Relaxed point defects in GaSbO4 (P21/c)

Each is one defect in a periodic cell, named by the atoms that it adds and removes. Nearby atoms may have rearranged, and its site needn't be the most stable one. Unless it was free, the lattice is the bulk crystal's, which may come from another functional.

One interstitial Sb atom (Ga16O64Sb17, charge +3), loosely relaxed in r2SCAN:
97
Lattice="-6.0245 0 -9.2365 -6.0603 9.2523 0.0223 6.0603 9.2523 -0.0223" pbc="T T T"
Ga -6.114 4.281 -9.19
Sb -2.975 4.64 -9.176
Sb -9.004 9.2 -9.211
Ga -6.034 13.947 -9.143
Sb -5.834 7.204 -8.956
O -4.566 8.644 -8.501
O -7.667 3.533 -8.433
O -4.499 3.657 -8.364
O -1.482 8.375 -8.394
O -4.532 12.861 -8.378
O -7.506 8.138 -8.332
O -10.529 8.291 -8.333
O -7.534 12.924 -8.344
O -6.011 1.399 -7.806
O -6.427 5.727 -7.82
O -2.899 5.987 -7.769
O -9.009 10.569 -7.765
O -3.023 10.617 -7.775
O -3.064 15.181 -7.758
O -6.021 15.284 -7.757
O -6.021 10.718 -7.667
Sb -4.508 2.268 -6.928
Ga -1.446 6.955 -6.941
Ga -1.487 11.51 -6.918
Sb -4.529 16.186 -6.908
Ga -7.564 11.585 -6.813
Sb -4.466 11.595 -6.805
Ga -7.665 6.827 -6.687
Sb -4.398 6.984 -6.674
O -6.036 3.249 -6.06
O -3.029 3.209 -6.058
O 0.033 7.892 -6.054
O -6.021 12.517 -6.008
O -2.968 12.481 -6
O -3.047 17.1 -6.021
O -6.137 7.78 -5.888
O -2.881 7.877 -5.95
O -1.481 5.545 -5.461
O -4.536 10.139 -5.477
O -7.532 10.154 -5.456
O -1.498 10.183 -5.462
O 1.536 10.191 -5.504
O -4.519 14.833 -5.453
O -4.513 5.493 -5.441
O -1.538 14.732 -5.404
Ga -2.99 4.579 -4.627
Sb -6.065 9.225 -4.554
Ga -9.059 9.269 -4.605
Ga -3.016 9.27 -4.567
Sb 0.007 9.278 -4.641
Sb -6.032 13.884 -4.607
Ga -3.046 13.851 -4.559
Sb 0.003 13.86 -4.619
O -4.555 3.718 -3.753
O 1.515 8.394 -3.766
O -1.478 3.7 -3.746
O -7.601 8.335 -3.651
O -4.534 8.318 -3.728
O -1.482 8.345 -3.699
O -4.549 12.958 -3.721
O -1.495 12.963 -3.691
O -2.966 1.44 -3.267
O -3.086 5.982 -3.201
O 0.025 6.003 -3.201
O -6.036 10.627 -3.161
O -3.049 10.654 -3.169
O -0.012 10.663 -3.204
O -0.009 15.243 -3.183
O -3.014 15.248 -3.128
Ga 1.568 6.974 -2.514
Ga 1.599 11.611 -2.513
Sb -1.577 6.859 -2.426
Sb -1.575 11.578 -2.356
Sb -1.502 2.317 -2.343
Ga -4.57 6.936 -2.283
Ga -4.542 11.537 -2.276
Sb -1.51 16.191 -2.272
O 0.016 3.202 -1.47
O -2.991 3.337 -1.521
O -0.028 7.812 -1.521
O -2.992 7.842 -1.427
O 3.002 7.86 -1.428
O -3.059 12.555 -1.414
O 0.002 17.087 -1.421
O -0.03 12.312 -1.307
O 1.705 10.342 -1.066
O -1.491 5.605 -0.868
O -1.502 10.196 -0.883
O 4.594 10.205 -0.931
O -1.51 14.784 -0.865
O 1.489 14.761 -0.864
O -4.477 10.136 -0.835
O 1.39 5.7 -0.68
Ga 0.164 10.715 -0.201
Sb 3.084 9.319 -0.06
Ga -6.019 9.239 0.021
Sb 3.001 13.866 -0.018

One interstitial Sb atom (Ga16O64Sb17, charge +4, atomic moments summing to 0.9 μB), loosely relaxed in r2SCAN:
97
Lattice="-6.0245 0 -9.2365 -6.0603 9.2523 0.0223 6.0603 9.2523 -0.0223" pbc="T T T"
Sb -2.977 4.63 -9.192
Sb -6.043 7.198 -9.184
Ga -12.075 9.24 -9.211
Sb -2.989 9.244 -9.234
Sb -3.017 13.873 -9.216
Ga -6.03 13.99 -9.142
O -4.496 3.643 -8.376
O -7.565 3.68 -8.373
O -10.544 8.276 -8.356
O -1.498 8.315 -8.392
O -4.537 12.843 -8.389
O -7.517 12.911 -8.368
O -7.54 8.155 -8.341
O -4.539 8.182 -8.33
O -9.014 10.568 -7.758
O -3.047 10.59 -7.764
O 0.037 10.647 -7.823
O -3.013 5.977 -7.718
O -2.995 15.196 -7.73
O -6.025 15.267 -7.727
O -6.003 6.01 -7.637
O -6.001 10.652 -7.625
Sb -4.511 2.27 -6.927
Ga -1.461 6.945 -6.925
Ga -1.474 11.53 -6.925
Sb -4.516 16.194 -6.91
Ga -7.571 11.565 -6.798
Sb -4.469 11.606 -6.791
Sb -4.415 6.944 -6.669
Ga -7.623 6.901 -6.638
O -3.025 3.221 -6.073
O -6.021 3.269 -6.062
O 0.032 7.908 -6.089
O -9.095 7.879 -6.013
O -6.031 7.858 -5.983
O -2.927 7.924 -6.024
O -6.037 12.538 -6.042
O -2.957 12.517 -6.046
O -1.496 10.219 -5.473
O 1.549 10.211 -5.497
O -4.509 5.515 -5.4
O -1.498 5.565 -5.426
O -7.526 10.154 -5.429
O -4.537 10.193 -5.433
O -4.521 14.847 -5.445
O -1.493 14.766 -5.407
Sb 0.013 9.292 -4.676
Ga -2.99 4.534 -4.617
Ga -9.058 9.266 -4.602
Ga -3.021 9.297 -4.609
Sb 0.015 13.842 -4.59
Sb -6.041 13.865 -4.611
Ga -3.038 13.869 -4.582
Sb -6.044 9.232 -4.54
O -1.485 3.647 -3.752
O -4.522 8.289 -3.755
O -1.511 8.329 -3.822
O 1.518 8.369 -3.825
O -4.544 12.93 -3.759
O -4.545 3.674 -3.741
O -7.58 8.28 -3.712
O -1.508 12.943 -3.727
O -3.1 5.915 -3.157
O 0.018 5.961 -3.187
O -3.056 10.619 -3.169
O -0.011 10.631 -3.192
O 3.058 10.629 -3.22
O -6.052 10.584 -3.122
O -2.999 15.227 -3.127
O -0.004 15.209 -3.141
Ga 1.576 6.965 -2.575
Sb -1.598 6.888 -2.538
Ga 1.579 11.563 -2.463
Sb -1.584 11.564 -2.385
Sb -1.523 2.272 -2.321
Ga -4.571 6.943 -2.27
Ga -4.543 11.527 -2.302
Sb -1.508 16.195 -2.272
O -0.04 7.933 -1.703
O 0.004 3.187 -1.512
O -2.99 3.31 -1.463
O -2.974 7.863 -1.464
O -6.064 7.857 -1.412
O 2.972 7.862 -1.447
O -3.058 12.558 -1.447
O -0.017 12.346 -1.346
O -1.52 10.237 -0.867
O 1.601 10.227 -0.925
O 4.535 10.191 -0.877
O -1.397 5.736 -0.774
O -4.515 10.157 -0.836
O -1.515 14.833 -0.821
O 1.513 14.799 -0.822
O 1.327 5.7 -0.706
Ga 0.086 10.878 -0.144
Ga -0.007 4.263 -0.039
Sb -3.017 9.229 0.003

One interstitial Sb atom (Ga16O64Sb17, charge +2, atomic moments summing to 0.9 μB), loosely relaxed in r2SCAN:
97
Lattice="-6.0245 0 -9.2365 -6.0603 9.2523 0.0223 6.0603 9.2523 -0.0223" pbc="T T T"
Ga -6.116 4.286 -9.184
Sb -2.972 4.638 -9.177
Ga -12.049 9.242 -9.211
Sb -9.008 9.2 -9.205
Ga -6.031 13.94 -9.15
Sb -5.834 7.203 -8.957
O -4.595 8.681 -8.525
O -7.669 3.522 -8.436
O -4.502 3.661 -8.361
O -1.488 8.37 -8.391
O -4.53 12.86 -8.375
O -7.495 8.125 -8.321
O -10.551 8.29 -8.326
O -7.528 12.916 -8.349
O -6.426 5.713 -7.818
O -2.876 5.973 -7.757
O -9.015 10.584 -7.755
O -3.025 10.613 -7.774
O 0.044 10.648 -7.823
O -3.063 15.181 -7.759
O -6.021 15.272 -7.756
O -6.027 10.723 -7.671
Sb -4.51 2.276 -6.922
Ga -1.442 6.951 -6.939
Ga -1.489 11.509 -6.92
Sb -4.529 16.185 -6.909
Ga -7.569 11.591 -6.815
Sb -4.469 11.594 -6.806
Ga -7.66 6.832 -6.695
Sb -4.389 6.976 -6.672
O -6.043 3.253 -6.056
O 0.031 7.887 -6.051
O -3.024 3.221 -6.047
O -6.023 12.517 -6.006
O -2.97 12.48 -5.999
O -3.046 17.103 -6.021
O -6.141 7.767 -5.869
O -2.874 7.876 -5.943
O -1.476 5.551 -5.455
O -4.538 10.134 -5.482
O -7.53 10.153 -5.459
O -1.5 10.186 -5.465
O 1.537 10.19 -5.503
O -4.517 14.83 -5.452
O -4.509 5.493 -5.436
O -1.545 14.739 -5.406
Ga -2.987 4.582 -4.624
Sb -6.065 9.221 -4.555
Ga -9.059 9.268 -4.607
Ga -3.016 9.27 -4.567
Sb 0.008 9.278 -4.641
Sb -6.031 13.882 -4.604
Ga -3.045 13.851 -4.557
Sb 0 13.866 -4.623
O -4.558 3.722 -3.756
O 1.52 8.388 -3.767
O -1.475 3.698 -3.745
O -4.534 8.319 -3.723
O -1.485 8.349 -3.703
O -4.546 12.953 -3.719
O -1.495 12.968 -3.693
O -7.604 8.34 -3.645
O -2.966 1.443 -3.275
O -3.086 5.975 -3.205
O 0.028 5.998 -3.2
O -6.037 10.626 -3.164
O -3.053 10.651 -3.177
O -0.002 10.667 -3.212
O -0.009 15.248 -3.188
O -3.015 15.248 -3.126
Ga 1.565 6.973 -2.504
Ga 1.599 11.618 -2.515
Sb -1.579 6.86 -2.427
Sb -1.571 11.575 -2.36
Sb -1.501 2.316 -2.342
Ga -4.568 6.935 -2.281
Ga -4.541 11.532 -2.272
Sb -1.508 16.191 -2.271
O 0.016 3.206 -1.469
O -2.992 3.341 -1.529
O -0.029 7.818 -1.532
O -2.999 7.832 -1.43
O 3.002 7.859 -1.424
O -3.058 12.551 -1.418
O 0.001 17.09 -1.419
O -0.014 12.317 -1.305
O 1.718 10.354 -1.073
O -1.491 5.597 -0.87
O -1.494 10.195 -0.892
O 4.59 10.204 -0.931
O -1.503 14.783 -0.869
O 1.487 14.764 -0.867
O -4.49 10.142 -0.836
O 1.389 5.713 -0.684
Ga 0.17 10.702 -0.206
Sb 3.08 9.318 -0.058
Sb 3.001 13.867 -0.019

O in place of one Ga atom (Ga15O65Sb16, charge +1, atomic moments summing to 1.7 μB), loosely relaxed in r2SCAN:
96
Lattice="-6.0245 0 -9.2365 -6.0603 9.2523 0.0223 6.0603 9.2523 -0.0223" pbc="T T T"
Sb -9.053 4.641 -9.212
Ga -6.024 4.632 -9.232
Sb -3.001 4.627 -9.232
Sb -9.065 9.234 -9.174
Ga -6.056 9.264 -9.228
Ga -6.027 13.874 -9.225
O -1.446 8.179 -8.629
O -7.546 3.734 -8.358
O -4.466 8.352 -8.387
O -4.506 12.947 -8.351
O -4.508 3.726 -8.334
O -10.449 8.281 -8.263
O -7.53 8.354 -8.333
O -7.546 12.999 -8.341
O -6.002 1.444 -7.767
O -2.969 6.028 -7.812
O -6.004 6.067 -7.792
O -2.99 10.601 -7.826
O -9.058 10.67 -7.809
O -6.02 10.66 -7.788
O -2.978 15.235 -7.778
O -6.015 15.288 -7.782
Ga -1.452 11.578 -6.966
Sb -4.527 2.318 -6.918
Ga -7.531 6.961 -6.907
Sb -4.495 6.962 -6.936
Sb -4.509 11.547 -6.928
Ga -7.546 11.559 -6.908
Sb -4.492 16.196 -6.902
Ga -1.453 6.773 -6.795
O -2.955 7.847 -6.091
O -2.992 12.443 -6.073
O -3.015 3.203 -6.038
O -6.026 3.272 -5.991
O 0.01 7.843 -6.048
O -6.005 7.881 -6.016
O -6.026 12.466 -6.018
O -2.985 17.065 -5.986
O -1.486 5.463 -5.463
O -4.511 5.586 -5.479
O -7.544 10.134 -5.461
O -4.506 10.161 -5.487
O -1.486 10.157 -5.509
O 1.541 10.168 -5.523
O -4.533 14.773 -5.507
O -1.477 14.814 -5.464
Ga -3.006 13.844 -4.666
Ga -3.015 4.577 -4.613
Sb -6.041 4.655 -4.599
Sb -6.034 9.261 -4.582
Ga -2.998 9.255 -4.612
Sb 0.017 9.266 -4.639
Ga 3.041 9.265 -4.619
Sb -6.027 13.844 -4.584
O -1.494 3.689 -3.729
O -4.549 3.78 -3.704
O -4.546 8.342 -3.684
O -1.501 8.336 -3.727
O 1.503 8.361 -3.747
O -4.515 12.963 -3.744
O -1.503 12.991 -3.706
O -7.544 8.338 -3.641
O -3.038 1.451 -3.203
O -2.966 6.02 -3.197
O -0.001 6.006 -3.205
O -6.046 10.652 -3.169
O -3.022 10.672 -3.168
O -0.007 10.675 -3.224
O -3.1 15.262 -3.222
O 0.008 15.337 -3.131
Sb -1.631 16.123 -2.364
Sb -1.521 2.322 -2.297
Ga -4.442 6.859 -2.348
Ga 1.472 6.94 -2.318
Sb -1.498 6.953 -2.298
Ga -4.546 11.641 -2.309
Sb -1.509 11.57 -2.286
Ga 1.504 11.614 -2.339
O 2.995 7.878 -1.468
O -0.007 3.239 -1.442
O -3.047 3.294 -1.433
O -0.01 7.846 -1.423
O -3.044 7.87 -1.418
O -3.018 12.524 -1.418
O -0.016 12.498 -1.432
O -0.148 17.079 -1.258
O -4.432 10.194 -0.96
O 1.527 5.539 -0.872
O -1.515 5.575 -0.87
O -1.53 10.168 -0.873
O 1.428 10.204 -0.924
O 4.435 10.257 -0.926
O -1.536 14.82 -0.894
O 1.516 14.817 -0.871
Sb 2.959 9.365 -0.134
O -0.352 17.803 -0.062

O in place of one Ga atom (Ga15O65Sb16, charge -1), loosely relaxed in r2SCAN:
96
Lattice="-6.0245 0 -9.2365 -6.0603 9.2523 0.0223 6.0603 9.2523 -0.0223" pbc="T T T"
O -7.548 3.716 -8.364
O -4.518 3.679 -8.361
O -10.375 8.133 -8.401
O -7.55 8.359 -8.398
O -4.461 8.375 -8.369
O -7.556 12.969 -8.352
O -4.537 12.955 -8.357
O -0.243 9.2 -8.326
O -1.503 8.615 -8.099
O -2.957 6.055 -7.856
O -3.038 10.697 -7.854
O -6 6.052 -7.836
O -9.074 10.602 -7.773
O -6.044 10.667 -7.811
O -0.119 10.702 -7.846
O -2.969 15.165 -7.766
O -6.045 15.295 -7.781
Ga -7.543 6.96 -6.968
Sb -4.504 6.959 -6.961
Sb -4.487 16.186 -6.957
Sb -4.499 2.297 -6.94
Ga -7.563 11.545 -6.921
Sb -4.556 11.571 -6.938
Ga -1.576 11.62 -6.886
Ga -1.462 6.842 -6.808
O -6.039 3.211 -6.083
O -3.015 3.203 -6.058
O -6.024 7.869 -6.059
O -2.996 7.806 -6.041
O 0.046 7.811 -6.008
O -6.054 12.486 -6.024
O -3.06 12.478 -6.045
O -2.99 17.059 -6.03
O -4.509 5.528 -5.564
O 1.512 10.137 -5.584
O -1.482 5.483 -5.464
O -7.54 10.144 -5.498
O -1.486 10.134 -5.526
O -4.524 10.167 -5.535
O -4.529 14.796 -5.503
O -1.48 14.765 -5.544
Sb -6.039 4.629 -4.652
Ga -3.017 4.608 -4.604
Ga -9.063 9.244 -4.617
Sb 0.018 9.235 -4.629
Sb -6.039 9.251 -4.609
Ga -3.012 9.259 -4.618
Sb -6.018 13.852 -4.578
Ga -3.006 13.911 -4.612
O -4.546 3.705 -3.791
O -1.493 8.308 -3.755
O -4.526 8.351 -3.773
O -1.49 12.937 -3.784
O -1.497 3.692 -3.735
O -7.562 8.334 -3.734
O 1.537 8.369 -3.744
O -4.511 12.977 -3.722
O -3.027 1.441 -3.248
O -6.037 5.976 -3.244
O -3.012 6.019 -3.19
O 0.029 6.009 -3.203
O 0.011 10.649 -3.246
O -6.04 10.666 -3.222
O -2.985 10.68 -3.232
O -2.99 15.316 -3.172
Ga 1.522 11.581 -2.365
Sb -1.508 2.293 -2.313
Ga -4.552 6.947 -2.288
Sb -1.503 6.927 -2.321
Ga 1.547 6.948 -2.307
Ga -4.522 11.524 -2.259
Sb -1.504 11.568 -2.323
Sb -1.457 16.2 -2.317
O -0.009 3.242 -1.472
O -6.038 7.77 -1.469
O 0.009 7.829 -1.452
O -3.005 7.877 -1.491
O 0.003 12.486 -1.476
O -2.993 12.555 -1.47
O -3.039 3.264 -1.45
O 3.074 7.841 -1.375
O 4.474 10.213 -0.975
O 1.533 5.524 -0.875
O -1.518 5.558 -0.881
O -1.497 10.189 -0.904
O 1.469 10.178 -0.933
O -4.42 10.284 -0.869
O -1.507 14.794 -0.888
O 1.534 14.773 -0.874
Sb 3.022 9.368 -0.11
Ga -0.004 4.61 -0.032
Sb -3.086 9.254 -0.046
Ga -0.024 9.251 -0.017
Sb -3.017 13.874 -0.003
Ga -0.003 13.897 -0.012
Sb 3.027 13.863 -0.018

O in place of one Ga atom (Ga15O65Sb16, charge -3), loosely relaxed in r2SCAN:
96
Lattice="-6.0245 0 -9.2365 -6.0603 9.2523 0.0223 6.0603 9.2523 -0.0223" pbc="T T T"
Sb -9.054 4.637 -9.221
Ga -6.044 9.252 -9.235
Ga -6.026 13.892 -9.234
O -7.543 3.74 -8.376
O -4.496 3.729 -8.379
O -10.366 8.212 -8.369
O -7.554 8.377 -8.385
O -4.518 8.352 -8.358
O -0.448 8.473 -8.416
O -4.517 12.942 -8.369
O -7.549 12.968 -8.367
O -1.85 8.221 -8.187
O -3.025 5.946 -7.767
O -6.033 6.053 -7.812
O -9.042 10.648 -7.783
O -6.021 10.679 -7.801
O -3.007 10.672 -7.843
O -3.002 15.198 -7.768
O -6.025 1.509 -7.747
O -6.044 15.184 -7.717
Sb -4.527 2.32 -6.951
Ga -1.455 11.563 -6.965
Sb -4.552 16.231 -6.98
Ga -7.578 6.977 -6.947
Sb -4.528 6.955 -6.938
Ga -7.556 11.562 -6.922
Sb -4.509 11.571 -6.936
Ga -1.499 6.841 -6.845
O -3.018 3.213 -6.055
O -3.001 12.467 -6.067
O -6.034 3.279 -5.997
O -3.038 7.767 -5.964
O -6.047 7.88 -6.042
O -6.033 12.483 -6.026
O -3.032 17.071 -6.024
O 0.011 7.752 -5.927
O -1.499 5.476 -5.464
O -4.525 5.553 -5.512
O -1.489 10.125 -5.519
O -7.54 10.161 -5.491
O -4.52 10.175 -5.525
O 1.544 10.164 -5.525
O -4.527 14.801 -5.509
O -1.49 14.808 -5.515
Sb -6.046 4.638 -4.623
Ga -3.022 4.595 -4.599
Ga -9.075 9.254 -4.61
Sb -6.042 9.262 -4.602
Ga -3.006 9.254 -4.624
Sb 0.025 9.25 -4.642
Sb -6.022 13.862 -4.588
Ga -3.003 13.907 -4.646
O -7.575 8.331 -3.759
O -4.524 8.367 -3.768
O -1.505 12.961 -3.752
O -4.533 3.724 -3.737
O -1.49 3.684 -3.721
O -1.491 8.34 -3.723
O 1.525 8.373 -3.731
O -4.511 12.976 -3.736
O -3.012 1.433 -3.21
O -3.01 6.032 -3.181
O 0.02 6.015 -3.204
O -6.041 10.671 -3.213
O -2.978 10.697 -3.244
O 0.018 10.664 -3.237
O 0.019 15.217 -3.236
O -2.989 15.3 -3.181
Sb -1.499 2.286 -2.27
Sb -1.505 6.948 -2.311
Ga -4.544 6.962 -2.296
Ga 1.543 6.955 -2.325
Ga -4.512 11.55 -2.277
Sb -1.499 11.576 -2.324
Ga 1.532 11.585 -2.343
Sb -1.471 16.21 -2.322
O -6.029 7.826 -1.577
O 0.005 3.263 -1.476
O -3.007 7.888 -1.467
O 3.048 7.878 -1.465
O 0.004 12.495 -1.461
O -2.984 12.574 -1.473
O -3.032 3.28 -1.435
O 0.007 7.839 -1.444
O -1.512 5.574 -0.88
O 1.534 5.561 -0.888
O -1.484 10.197 -0.906
O 1.482 10.178 -0.911
O 4.497 10.22 -0.911
O -4.398 10.298 -0.913
O -1.506 14.836 -0.859
O 1.527 14.791 -0.864
Sb 3.032 9.323 -0.086
Ga 0.009 4.622 -0.017
Sb -3.087 9.295 -0.03
Sb -3.022 13.893 -0.001

O in place of one Ga atom (Ga15O65Sb16, charge -2, atomic moments summing to 0.9 μB), loosely relaxed in r2SCAN:
96
Lattice="-6.0245 0 -9.2365 -6.0603 9.2523 0.0223 6.0603 9.2523 -0.0223" pbc="T T T"
Sb -9.053 4.629 -9.22
O -0.45 8.595 -8.555
O -7.544 3.732 -8.373
O -4.5 3.725 -8.362
O -7.553 8.375 -8.379
O -4.498 8.355 -8.374
O -4.519 12.942 -8.36
O -7.547 12.978 -8.353
O -10.36 8.205 -8.34
O -1.737 8.233 -8.26
O -3.007 5.98 -7.791
O -6.022 6.058 -7.815
O -9.049 10.649 -7.78
O -3.005 10.646 -7.841
O -6.022 10.674 -7.797
O 0.023 10.754 -7.753
O -2.984 15.189 -7.761
O -6.04 15.252 -7.753
Sb -4.511 16.209 -6.954
Sb -4.527 2.312 -6.942
Ga -7.56 6.975 -6.943
Sb -4.522 6.956 -6.942
Ga -7.558 11.559 -6.917
Sb -4.512 11.564 -6.933
Ga -1.462 11.576 -6.95
Ga -1.496 6.808 -6.81
O -3.022 3.213 -6.052
O -3.005 12.463 -6.069
O -6.026 3.278 -6.001
O -3.017 7.8 -6.016
O 0.014 7.816 -6.016
O -6.033 7.883 -6.044
O -6.032 12.483 -6.022
O -3.007 17.061 -6.006
O -1.489 5.473 -5.451
O -4.515 5.562 -5.516
O -1.491 10.129 -5.516
O -7.539 10.156 -5.486
O -4.518 10.173 -5.52
O 1.546 10.163 -5.522
O -4.533 14.8 -5.499
O -1.489 14.8 -5.514
Sb -6.043 4.646 -4.626
Ga -3.024 4.597 -4.595
Ga -9.071 9.253 -4.602
Sb -6.039 9.262 -4.599
Ga -3.005 9.257 -4.615
Sb 0.022 9.252 -4.644
Sb -6.018 13.846 -4.574
Ga -3 13.898 -4.636
O -4.527 8.363 -3.758
O -4.537 3.733 -3.741
O -1.494 3.683 -3.722
O -7.566 8.337 -3.736
O -1.488 8.319 -3.742
O 1.517 8.359 -3.746
O -4.507 12.968 -3.729
O -1.499 12.963 -3.749
O -3.022 1.435 -3.209
O -3.012 6.03 -3.179
O 0.016 6.006 -3.2
O -6.046 10.667 -3.206
O -2.981 10.691 -3.235
O 0.011 10.663 -3.24
O 0.02 15.235 -3.241
O -3 15.304 -3.178
Ga 1.52 11.601 -2.358
Sb -1.506 2.29 -2.279
Sb -1.509 6.942 -2.31
Ga 1.533 6.947 -2.32
Ga -4.547 6.961 -2.281
Ga -4.518 11.533 -2.26
Sb -1.505 11.573 -2.32
Sb -1.479 16.199 -2.324
O -0.002 3.252 -1.469
O -6.049 7.782 -1.501
O -3.008 7.882 -1.46
O -0.004 12.498 -1.463
O -2.992 12.559 -1.459
O -3.038 3.275 -1.435
O 0.003 7.835 -1.446
O 3.04 7.876 -1.446
O 1.533 5.548 -0.88
O -1.513 5.568 -0.877
O -1.493 10.196 -0.901
O 1.448 10.192 -0.926
O 4.468 10.223 -0.922
O -4.414 10.274 -0.903
O -1.517 14.825 -0.863
O 1.53 14.785 -0.859
Sb 2.988 9.353 -0.119
Ga 0.006 4.614 -0.016
Sb -3.088 9.289 -0.022
Ga -0.034 9.251 0
Sb -3.025 13.881 0.004
Ga -0.003 13.893 0

O in place of one Sb atom (Ga16O65Sb15, charge +1, atomic moments summing to 1.6 μB), loosely relaxed in r2SCAN:
96
Lattice="-6.0245 0 -9.2365 -6.0603 9.2523 0.0223 6.0603 9.2523 -0.0223" pbc="T T T"
O -8.839 9.28 -8.57
O -4.515 3.693 -8.353
O -1.488 8.349 -8.37
O -4.558 8.376 -8.381
O -7.54 12.989 -8.353
O -7.538 3.744 -8.34
O -10.688 8.238 -8.31
O -4.503 12.979 -8.349
O -7.832 8.65 -8.172
O -3.025 6.028 -7.854
O -6.012 10.678 -7.853
O -2.992 10.652 -7.853
O -6.029 1.415 -7.831
O -6.088 6.092 -7.825
O -8.997 10.611 -7.801
O -6.021 15.302 -7.824
O -2.98 15.275 -7.81
Sb -4.548 6.955 -6.963
Sb -4.554 2.301 -6.937
Ga -1.513 6.95 -6.947
Ga -7.501 11.578 -6.917
Sb -4.506 11.56 -6.949
Ga -1.496 11.555 -6.938
Sb -4.521 16.169 -6.893
Ga -7.568 6.739 -6.723
O -3.01 3.157 -6.114
O -3.044 7.832 -6.068
O -6.082 7.843 -6.039
O 0.006 7.809 -6.003
O -3.015 12.441 -6.044
O -6.02 12.479 -6.035
O 0.019 12.462 -6.034
O -2.991 17.052 -6.033
O 1.544 10.127 -5.58
O -4.554 5.525 -5.546
O -1.491 5.503 -5.546
O -7.545 10.138 -5.512
O -1.484 10.128 -5.53
O -4.535 10.153 -5.546
O -4.516 14.766 -5.507
O -1.496 14.683 -5.441
Ga -3.005 0.013 -4.606
Sb 0.007 4.625 -4.637
Ga -3.008 4.656 -4.638
Sb 0.021 9.248 -4.632
Sb -6.05 9.255 -4.621
Ga -3.017 9.268 -4.632
Ga -3.02 13.819 -4.561
Sb 0.039 13.83 -4.589
O -4.487 3.726 -3.748
O -1.507 3.713 -3.749
O -7.558 8.329 -3.708
O -4.539 8.369 -3.741
O -1.511 8.358 -3.718
O 1.53 8.36 -3.749
O -1.487 12.925 -3.697
O -4.555 12.986 -3.729
O 0.047 10.679 -3.269
O -2.995 1.435 -3.218
O 0.013 6.035 -3.229
O -2.999 6.054 -3.232
O -6.059 10.674 -3.244
O -3.027 10.671 -3.202
O -3.007 15.284 -3.185
O 0.025 15.267 -3.219
Ga -4.532 11.592 -2.358
Ga 1.55 11.583 -2.351
Sb -1.497 2.309 -2.317
Ga 1.53 6.931 -2.318
Ga -4.527 6.962 -2.33
Sb -1.5 6.952 -2.327
Sb -1.498 11.511 -2.282
Sb -1.501 16.182 -2.312
O 0.03 12.474 -1.452
O -3.004 3.244 -1.417
O -0.007 3.223 -1.449
O -6.049 7.834 -1.427
O -3.027 7.813 -1.37
O -0.007 7.822 -1.4
O 3.042 7.842 -1.428
O -3.017 12.487 -1.425
O -1.434 10.133 -0.966
O 1.606 10.177 -0.951
O 1.518 5.515 -0.888
O -1.517 5.562 -0.901
O 4.546 10.154 -0.932
O -4.715 10.313 -0.872
O -1.503 14.797 -0.892
O 1.561 14.799 -0.9
Ga 0.067 9.403 -0.184
Sb -3.013 4.631 0.01
Ga -0.003 4.628 -0.021
Ga -6.046 9.219 0.009
Sb 3.047 9.242 -0.019
Sb -3.029 13.864 -0.006
Ga 0.01 13.872 -0.032

O in place of one Sb atom (Ga16O65Sb15, charge -1, atomic moments summing to 1.7 μB), loosely relaxed in r2SCAN:
96
Lattice="-6.0245 0 -9.2365 -6.0603 9.2523 0.0223 6.0603 9.2523 -0.0223" pbc="T T T"
Sb -9.05 4.636 -9.219
Ga -6.025 4.626 -9.232
Ga -0.033 9.083 -9.105
O -4.524 3.7 -8.353
O -4.509 12.949 -8.352
O -7.554 12.978 -8.372
O -7.547 3.722 -8.347
O -10.721 8.324 -8.251
O -7.404 8.261 -8.275
O -4.529 8.348 -8.346
O -1.584 8.315 -8.328
O -6.042 1.421 -7.835
O -6.023 6.022 -7.794
O -3.024 6.003 -7.834
O -3.011 10.649 -7.834
O -9.072 10.662 -7.833
O -6.029 10.669 -7.799
O -6.061 15.244 -7.775
O -2.999 15.255 -7.808
Ga -7.559 11.558 -6.964
Sb -4.537 16.231 -6.971
Sb -4.517 2.278 -6.946
Ga -7.558 6.893 -6.86
Sb -4.529 6.941 -6.932
Ga -1.511 6.907 -6.921
Sb -4.523 11.573 -6.93
Ga -1.492 11.566 -6.94
O -3.012 3.175 -6.055
O -3.017 12.466 -6.051
O -6.028 3.211 -6.02
O -6.029 7.823 -5.977
O -3.034 7.816 -6.032
O -0.02 7.801 -5.984
O -6.045 12.492 -6.029
O -3.007 17.061 -6.031
O 1.534 10.136 -5.551
O -4.53 5.52 -5.52
O -1.535 5.497 -5.526
O -7.536 10.135 -5.487
O -1.496 10.144 -5.522
O -4.528 10.177 -5.514
O -4.532 14.82 -5.535
O -1.468 14.756 -5.502
Sb -0.008 4.679 -4.663
Ga -3.003 13.917 -4.654
Ga -3.012 4.626 -4.585
Sb -6.037 9.247 -4.602
Sb 0.012 9.245 -4.634
Ga -3.016 9.257 -4.606
Sb 0.035 13.861 -4.61
Ga -3.013 18.485 -4.637
O -4.541 13.061 -3.785
O -4.514 3.719 -3.731
O -1.468 3.69 -3.724
O -7.558 8.344 -3.692
O -4.539 8.378 -3.717
O -1.507 8.374 -3.712
O 1.519 8.367 -3.737
O -1.504 12.965 -3.724
O 0.043 10.696 -3.282
O -2.986 1.413 -3.186
O -3.007 6.018 -3.203
O -0.027 6.049 -3.222
O -6.005 10.643 -3.166
O -3.033 10.717 -3.205
O -3.014 15.308 -3.201
O 0.024 15.28 -3.205
Ga -4.506 11.737 -2.464
Sb -1.486 2.29 -2.29
Ga 1.496 6.941 -2.327
Sb -1.561 6.989 -2.269
Sb -1.48 11.549 -2.295
Ga 1.54 11.569 -2.321
Sb -1.507 16.19 -2.313
Ga -4.502 6.974 -2.241
O 0.029 12.514 -1.47
O -2.998 3.224 -1.399
O 0.044 3.174 -1.432
O -3.051 7.827 -1.405
O -0.007 7.807 -1.398
O 3.026 7.85 -1.43
O -3.033 12.495 -1.43
O -0.019 17.098 -1.416
O -1.385 10.2 -0.975
O -1.499 5.519 -0.893
O 1.519 5.507 -0.906
O 4.572 10.134 -0.887
O 1.528 10.16 -0.907
O -1.526 14.8 -0.896
O 1.521 14.761 -0.874
O -4.461 10.167 -0.808
O -3.416 9.735 -0.252
Sb 3.02 4.617 -0.017
Ga -0.059 9.301 -0.048
Sb 2.999 9.253 -0.019
Ga -0.001 13.881 -0.001
